Relaxed structures from a DFT study of Ti(N(CH3)2)Cl adsorbed on Si-terminated C54-TiSi2(111)

They can include metastable forms and reference structures, such as a clean host or a free molecule. Learned potentials proposed many of the starting structures, and made any amorphous part.

A slab (C2ClH6NSi48Ti25), relaxed in rev-vdW-DF2 with the first 30 atoms held:
83
Lattice="11.8869 0 0 -3.2621 11.4608 0 0 0 25" pbc="T T F"
Si 0.07 2.651 6
Si 6.014 2.651 6
Si 2.945 6.471 6
Si 8.889 6.471 6
Si -0.123 10.292 6
Si 5.82 10.292 6
Si 3.042 1.896 6.934
Si 8.986 1.896 6.934
Si -0.026 5.716 6.934
Si 5.917 5.716 6.934
Si 2.849 9.536 6.934
Si 8.792 9.536 6.934
Ti 5.072 0.384 7.256
Ti 11.016 0.384 7.256
Ti 2.004 4.204 7.256
Ti 7.947 4.204 7.256
Ti -1.065 8.024 7.256
Ti 4.879 8.024 7.256
Ti -0.968 3.448 8.19
Ti 4.975 3.448 8.19
Ti 1.907 7.269 8.19
Ti 7.85 7.269 8.19
Ti -1.162 11.089 8.19
Ti 4.782 11.089 8.19
Si 1.062 1.936 8.512
Si 7.005 1.936 8.512
Si 3.937 5.757 8.512
Si 9.88 5.757 8.512
Si 0.868 9.577 8.512
Si 6.812 9.577 8.512
Si 3.997 1.2 9.454
Si 9.956 1.214 9.464
Si 0.927 5.026 9.464
Si 6.872 5.029 9.459
Si -2.134 8.844 9.464
Si 3.802 8.841 9.458
Si 8.857 3.445 9.749
Si 2.919 3.455 9.715
Si -0.137 7.274 9.744
Si 5.798 7.276 9.728
Si 2.72 11.079 9.723
Si 8.693 11.086 9.744
Si -0.058 2.677 10.516
Si 2.823 6.526 10.548
Si 8.776 6.518 10.545
Si -0.239 10.334 10.546
Si 5.695 10.339 10.548
Si 5.855 2.721 10.556
Ti 7.894 1.184 11.039
Ti 2.001 1.183 11.143
Ti 4.862 5.013 11.112
Ti 7.747 8.829 11.149
Ti -1.067 4.983 11.162
Ti 1.82 8.835 11.15
Ti 4.971 0.445 11.883
Ti 10.884 0.453 11.884
Ti 7.782 4.218 11.923
Ti 1.908 4.262 11.886
Ti -1.195 8.082 11.905
Ti 4.753 8.085 11.906
Si 6.7 6.551 12.245
Si 3.921 2.743 12.255
Si 0.764 6.564 12.261
Si -2.322 10.376 12.281
Si 3.708 10.426 12.319
Si 9.734 2.739 12.44
Si 0.235 2.622 12.852
Si 3.103 6.435 12.914
Si 9.025 6.403 12.904
Si 6.04 10.183 12.945
Si 0.021 10.268 12.903
Si 6.205 2.537 13.073
Ti 8.38 1.063 13.814
N 6.658 2.05 14.797
H 5.456 0.298 14.875
H 7.697 3.874 15.141
C 5.779 1.118 15.532
C 7.03 3.184 15.676
Cl 9.449 0.811 15.79
H 4.879 1.645 15.9
H 6.125 3.734 15.989
H 6.321 0.694 16.392
H 7.556 2.807 16.566

A slab (C2ClH6NSi48Ti25), relaxed in rev-vdW-DF2 with the first 30 atoms held:
83
Lattice="11.8869 0 0 -3.2621 11.4608 0 0 0 25" pbc="T T F"
Si 0.07 2.651 6
Si 6.014 2.651 6
Si 2.945 6.471 6
Si 8.889 6.471 6
Si -0.123 10.292 6
Si 5.82 10.292 6
Si 3.042 1.896 6.934
Si 8.986 1.896 6.934
Si -0.026 5.716 6.934
Si 5.917 5.716 6.934
Si 2.849 9.536 6.934
Si 8.792 9.536 6.934
Ti 5.072 0.384 7.256
Ti 11.016 0.384 7.256
Ti 2.004 4.204 7.256
Ti 7.947 4.204 7.256
Ti -1.065 8.024 7.256
Ti 4.879 8.024 7.256
Ti -0.968 3.448 8.19
Ti 4.975 3.448 8.19
Ti 1.907 7.269 8.19
Ti 7.85 7.269 8.19
Ti -1.162 11.089 8.19
Ti 4.782 11.089 8.19
Si 1.062 1.936 8.512
Si 7.005 1.936 8.512
Si 3.937 5.757 8.512
Si 9.88 5.757 8.512
Si 0.868 9.577 8.512
Si 6.812 9.577 8.512
Si 3.983 1.207 9.465
Si 9.938 1.212 9.459
Si 0.926 5.031 9.463
Si 6.858 5.024 9.451
Si 3.801 8.848 9.463
Si -2.122 8.856 9.457
Si 2.917 3.45 9.745
Si 8.864 3.453 9.735
Si -0.141 7.268 9.741
Si 5.8 7.275 9.748
Si 2.724 11.095 9.718
Si 8.683 11.098 9.755
Si -0.055 2.7 10.54
Si 5.885 2.697 10.54
Si 2.823 6.518 10.538
Si 8.752 6.504 10.543
Si -0.246 10.328 10.478
Si 5.699 10.342 10.556
Ti 7.935 1.19 11.146
Ti -1.083 5.013 11.149
Ti 4.868 5.011 11.139
Ti 1.79 8.821 11.129
Ti 7.768 8.837 11.074
Ti 1.968 1.155 11.184
Ti 10.853 0.433 11.877
Ti 4.936 0.468 11.875
Ti 1.846 4.281 11.902
Ti 7.795 4.273 11.891
Ti -1.231 8.117 11.879
Ti 4.745 8.104 11.915
Si 3.786 2.756 12.271
Si 9.741 2.75 12.275
Si 0.708 6.581 12.277
Si 6.677 6.585 12.289
Si 3.596 10.385 12.251
Si -2.466 10.319 12.772
Si -0.04 10.297 12.786
Si 0.182 2.625 12.899
Si 6.123 2.645 12.905
Si 3.052 6.456 12.899
Si 8.985 6.465 12.948
Si 5.887 10.265 12.964
Ti 7.62 8.608 13.871
N -2.807 10.008 14.616
H 11.064 0.241 14.821
H -1.373 8.454 14.913
C -1.771 9.336 15.431
C 8.569 11.162 15.389
H 0.77 0.398 15.621
H -0.933 10.028 15.64
Cl 6.887 7.923 15.88
H 8.12 10.808 16.332
H -2.213 9.014 16.386

A slab (C2ClH6NSi48Ti25), relaxed in rev-vdW-DF2 with the first 30 atoms held:
83
Lattice="11.8869 0 0 -3.2621 11.4608 0 0 0 25" pbc="T T F"
Si 0.07 2.651 6
Si 6.014 2.651 6
Si 2.945 6.471 6
Si 8.889 6.471 6
Si -0.123 10.292 6
Si 5.82 10.292 6
Si 3.042 1.896 6.934
Si 8.986 1.896 6.934
Si -0.026 5.716 6.934
Si 5.917 5.716 6.934
Si 2.849 9.536 6.934
Si 8.792 9.536 6.934
Ti 5.072 0.384 7.256
Ti 11.016 0.384 7.256
Ti 2.004 4.204 7.256
Ti 7.947 4.204 7.256
Ti -1.065 8.024 7.256
Ti 4.879 8.024 7.256
Ti -0.968 3.448 8.19
Ti 4.975 3.448 8.19
Ti 1.907 7.269 8.19
Ti 7.85 7.269 8.19
Ti -1.162 11.089 8.19
Ti 4.782 11.089 8.19
Si 1.062 1.936 8.512
Si 7.005 1.936 8.512
Si 3.937 5.757 8.512
Si 9.88 5.757 8.512
Si 0.868 9.577 8.512
Si 6.812 9.577 8.512
Si 9.963 1.208 9.442
Si 3.791 8.836 9.448
Si 3.995 1.205 9.46
Si 0.923 5.025 9.464
Si 6.883 5.042 9.466
Si -2.14 8.851 9.47
Si 2.922 3.453 9.731
Si -0.144 7.272 9.741
Si 5.796 7.279 9.735
Si 2.715 11.083 9.719
Si 8.679 11.089 9.739
Si 8.867 3.443 9.753
Si -0.058 2.68 10.516
Si 5.892 2.708 10.548
Si 8.772 6.535 10.545
Si -0.24 10.335 10.545
Si 5.687 10.319 10.546
Si 2.821 6.519 10.553
Ti 7.926 1.154 10.962
Ti 2.001 1.184 11.139
Ti 1.818 8.841 11.142
Ti -1.082 4.983 11.161
Ti 4.874 5.007 11.157
Ti 7.735 8.848 11.184
Ti 4.979 0.446 11.915
Ti 10.835 0.432 11.891
Ti 1.87 4.273 11.891
Ti 7.807 4.262 11.915
Ti -1.199 8.095 11.904
Ti 4.751 8.1 11.897
Si 3.815 2.734 12.272
Si 0.752 6.578 12.267
Si 6.69 6.568 12.271
Si -2.324 10.399 12.275
Si 3.74 10.437 12.296
Si 9.668 2.69 12.445
Si 0.178 2.623 12.851
Si 6.125 2.623 12.943
Si 9.027 6.421 12.905
Si 3.087 6.463 12.919
Si 0.019 10.272 12.905
Si 6.016 10.202 13.102
Ti 8.095 1.095 13.769
N 5.772 10.676 14.842
H 10.942 0.14 14.974
H 3.959 9.605 15.092
C 6.979 11.039 15.61
C 4.828 9.923 15.686
Cl 7.846 1.958 15.858
H 7.49 10.13 15.974
H 5.316 9.023 16.102
H 9.962 0.209 16.467
H 4.48 10.56 16.513

A slab (C2ClH6NSi48Ti25), relaxed in rev-vdW-DF2 with the first 30 atoms held:
83
Lattice="11.8869 0 0 -3.2621 11.4608 0 0 0 25" pbc="T T F"
Si 0.07 2.651 6
Si 6.014 2.651 6
Si 2.945 6.471 6
Si 8.889 6.471 6
Si -0.123 10.292 6
Si 5.82 10.292 6
Si 3.042 1.896 6.934
Si 8.986 1.896 6.934
Si -0.026 5.716 6.934
Si 5.917 5.716 6.934
Si 2.849 9.536 6.934
Si 8.792 9.536 6.934
Ti 5.072 0.384 7.256
Ti 11.016 0.384 7.256
Ti 2.004 4.204 7.256
Ti 7.947 4.204 7.256
Ti -1.065 8.024 7.256
Ti 4.879 8.024 7.256
Ti -0.968 3.448 8.19
Ti 4.975 3.448 8.19
Ti 1.907 7.269 8.19
Ti 7.85 7.269 8.19
Ti -1.162 11.089 8.19
Ti 4.782 11.089 8.19
Si 1.062 1.936 8.512
Si 7.005 1.936 8.512
Si 3.937 5.757 8.512
Si 9.88 5.757 8.512
Si 0.868 9.577 8.512
Si 6.812 9.577 8.512
Si 3.96 1.229 9.45
Si 9.962 1.217 9.442
Si 3.781 8.848 9.447
Si 0.914 5.031 9.454
Si 6.881 5.028 9.465
Si -2.138 8.857 9.46
Si 8.869 3.442 9.735
Si 2.918 3.475 9.737
Si -0.156 7.265 9.73
Si 5.793 7.269 9.735
Si 2.682 11.117 9.74
Si 8.683 11.097 9.745
Si -0.047 2.691 10.531
Si 5.875 2.68 10.513
Si 8.769 6.527 10.542
Si -0.246 10.35 10.521
Si 2.812 6.502 10.553
Si 5.733 10.329 10.556
Ti 7.933 1.163 11.027
Ti -1.086 4.993 11.13
Ti 1.789 8.819 11.116
Ti 1.983 1.178 11.16
Ti 4.881 5.003 11.165
Ti 7.752 8.831 11.153
Ti 10.849 0.461 11.882
Ti 1.825 4.273 11.891
Ti 7.848 4.305 11.884
Ti -1.216 8.1 11.892
Ti 4.744 8.067 11.895
Ti 5.009 0.468 12.132
Si 3.683 10.363 12.052
Si 3.77 2.762 12.262
Si 0.73 6.577 12.262
Si 6.699 6.583 12.277
Si -2.366 10.398 12.299
Si 9.662 2.701 12.357
Si 0.129 2.643 12.888
Si 6.058 2.87 12.87
Si 3.066 6.45 12.918
Si 9.035 6.443 12.909
Si -0.042 10.261 12.862
Si 5.893 10.327 12.993
Ti 7.517 0.963 13.839
N 5.677 0.271 14.419
H 3.053 9.676 14.462
H 4.762 2.132 14.979
C 2.512 10.407 15.077
C 4.861 1.098 15.334
H 1.5 9.999 15.262
H 3.845 0.671 15.424
Cl 8.467 1.429 15.821
H 3.024 10.501 16.052
H 5.322 1.122 16.338

A slab (C2ClH6NSi48Ti25), relaxed in rev-vdW-DF2 with the first 30 atoms held:
83
Lattice="11.8869 0 0 -3.2621 11.4608 0 0 0 25" pbc="T T F"
Si 0.07 2.651 6
Si 6.014 2.651 6
Si 2.945 6.471 6
Si 8.889 6.471 6
Si -0.123 10.292 6
Si 5.82 10.292 6
Si 3.042 1.896 6.934
Si 8.986 1.896 6.934
Si -0.026 5.716 6.934
Si 5.917 5.716 6.934
Si 2.849 9.536 6.934
Si 8.792 9.536 6.934
Ti 5.072 0.384 7.256
Ti 11.016 0.384 7.256
Ti 2.004 4.204 7.256
Ti 7.947 4.204 7.256
Ti -1.065 8.024 7.256
Ti 4.879 8.024 7.256
Ti -0.968 3.448 8.19
Ti 4.975 3.448 8.19
Ti 1.907 7.269 8.19
Ti 7.85 7.269 8.19
Ti -1.162 11.089 8.19
Ti 4.782 11.089 8.19
Si 1.062 1.936 8.512
Si 7.005 1.936 8.512
Si 3.937 5.757 8.512
Si 9.88 5.757 8.512
Si 0.868 9.577 8.512
Si 6.812 9.577 8.512
Si 6.86 5.021 9.447
Si 3.994 1.208 9.46
Si 9.944 1.209 9.462
Si 0.931 5.032 9.464
Si -2.127 8.856 9.453
Si 3.802 8.851 9.463
Si 2.918 3.447 9.738
Si 8.867 3.455 9.733
Si -0.137 7.27 9.745
Si 5.786 7.271 9.716
Si 2.725 11.095 9.724
Si 8.674 11.087 9.742
Si -0.052 2.708 10.546
Si 5.886 2.695 10.547
Si 2.825 6.522 10.547
Si -0.244 10.331 10.526
Si 8.769 6.505 10.556
Si 5.699 10.343 10.572
Ti 1.987 1.175 11.137
Ti 7.94 1.195 11.143
Ti 4.87 5.008 11.13
Ti 1.803 8.826 11.139
Ti 7.741 8.803 11.064
Ti -1.073 5.019 11.161
Ti 4.935 0.441 11.895
Ti 10.875 0.451 11.897
Ti 1.863 4.275 11.903
Ti 7.808 4.254 11.894
Ti -1.216 8.093 11.893
Ti 4.763 8.09 11.906
Si 6.746 6.569 12.166
Si 3.813 2.749 12.266
Si 9.769 2.755 12.27
Si 0.75 6.58 12.283
Si -2.367 10.365 12.303
Si 3.648 10.386 12.261
Si 0.217 2.604 12.909
Si 6.149 2.611 12.912
Si 3.095 6.436 12.907
Si -0.021 10.27 12.88
Si 9.041 6.417 12.981
Si 5.982 10.231 12.957
Ti 7.664 8.456 14.033
H 6.823 5.363 14.883
N 6.584 7.429 15.204
H 5.198 5.854 15.444
Cl 9.078 9.586 15.427
C 6.284 6.055 15.542
H 6.163 9.416 15.849
H 4.808 8.272 16.007
C 5.906 8.371 16.095
H 6.572 5.846 16.59
H 6.207 8.196 17.144
